Relaxed point defects in BeMgS2 (Pna21)

Each is one defect in a periodic cell, named by the atoms that it adds and removes. Nearby atoms may have rearranged, and its site needn't be the most stable one. Unless it was free, the lattice is the bulk crystal's, which may come from another functional.

One Mg vacancy (Be16Mg15S32, net moment 2 μB), relaxed in r2SCAN:
63
Lattice="-6.3837 -7.5457 6.044 0 -15.0913 12.0881 0 0 12.0881" pbc="T T T"
Be -0.47 -0.927 3.021
S -0.37 -0.79 5.143
S -0.68 -4.9 5.417
S -3.837 -6.489 5.468
Be -2.729 -4.759 6.032
S -2.844 -4.553 8.154
S -5.716 -10.184 8.465
S -2.52 -8.657 8.451
Be -0.49 -8.448 9.041
Mg -3.788 -6.637 9.017
Mg -0.583 -4.682 9.028
Be -3.661 -10.359 9.073
Be -0.472 -0.969 9.078
S -3.535 -10.524 11.194
S -0.357 -8.312 11.174
S -0.395 -0.787 11.2
S -0.655 -12.449 11.424
S -3.844 -13.93 11.483
S -3.888 -6.442 11.475
S -0.721 -4.852 11.478
Be -5.894 -14.154 12.059
Be -2.684 -12.247 12.085
Mg -5.803 -10.412 12.057
Mg -2.618 -8.448 12.081
Be -2.811 -4.733 12.09
S -6.019 -14.295 14.193
S -2.781 -12.079 14.211
S -2.863 -4.55 14.201
S -2.525 -16.194 14.506
S -5.703 -10.212 14.505
S -2.496 -8.657 14.531
S -5.712 -17.727 14.641
Be -3.634 -17.899 15.092
Mg -3.756 -14.142 15.07
Be -3.641 -10.374 15.116
Be -0.42 -8.493 15.133
Mg -3.762 -6.639 15.112
Mg -0.589 -4.676 15.058
Mg -0.548 -12.186 15.216
S -3.552 -18.105 17.218
S -3.539 -10.55 17.23
S -0.218 -8.349 17.219
S -3.885 -13.964 17.516
S -0.67 -12.455 17.625
Be -5.919 -21.695 18.136
Mg -5.825 -17.968 18.074
Mg -2.635 -16 18.091
Be -5.926 -14.126 18.124
Be -2.698 -12.272 18.144
Mg -5.794 -10.387 18.104
Mg -2.478 -8.529 18.084
S -6.036 -14.299 20.232
S -6.059 -21.821 20.263
S -2.871 -12.095 20.261
S -5.71 -17.743 20.508
S -2.528 -16.209 20.545
Mg -0.587 -12.259 21.028
Be -3.689 -17.912 21.116
Mg -3.782 -14.175 21.131
S -3.569 -18.073 23.234
Be -5.949 -21.687 24.197
Mg -2.677 -15.989 24.158
S -6.011 -21.9 26.315
